Relaxed structures: P63/mmc Ti(10-10) on Fm-3m CoO(100)

4 cells of Ti(10-10) on 3 of CoO(100), with [1-210] along [01-1]; the film is strained by +1.7% and −3.5% in the plane and +0.5% along its normal. The learned potential PET-MAD placed the film on the substrate, for up to three pairs of terminations. DFT then relaxed up to 6 Å on each side of the interface, with the rest of the substrate held and the rest of the film rigid, and the same atoms of each slab alone.

The strained slab of P63/mmc Ti(10-10) alone (Ti40), relaxed in r2SCAN+rVV10:
40
Lattice="0 5.9572 0 -8.9471 0 0 0 0 24" pbc="T T F"
Ti -6.695 1.624 6.528
Ti -2.221 4.602 6.529
Ti -2.221 1.243 6.567
Ti -6.694 4.223 6.568
Ti -4.391 2.93 7.356
Ti -0.05 2.931 7.356
Ti -8.865 5.909 7.356
Ti -4.524 5.91 7.356
Ti -6.694 2.872 9.044
Ti -2.22 5.851 9.044
Ti -2.22 2.897 9.078
Ti -6.694 5.876 9.078
Ti -8.939 1.401 9.864
Ti -4.448 1.401 9.864
Ti -8.922 4.379 9.864
Ti -4.465 4.379 9.863
Ti -6.693 1.397 11.583
Ti -2.22 1.397 11.583
Ti -6.693 4.376 11.583
Ti -2.22 4.376 11.583
Ti -8.929 2.892 12.408
Ti -4.455 2.892 12.408
Ti -8.929 5.87 12.408
Ti -4.455 5.87 12.408
Ti -6.699 2.872 14.125
Ti -2.225 2.872 14.125
Ti -6.699 5.85 14.125
Ti -2.225 5.85 14.125
Ti -8.937 1.392 14.912
Ti -4.464 1.392 14.912
Ti -8.937 4.371 14.912
Ti -4.464 4.371 14.912
Ti -6.697 1.367 16.554
Ti -2.224 1.367 16.554
Ti -6.697 4.346 16.554
Ti -2.224 4.346 16.554
Ti -8.936 2.866 17.343
Ti -4.463 2.866 17.343
Ti -8.936 5.845 17.343
Ti -4.463 5.845 17.343
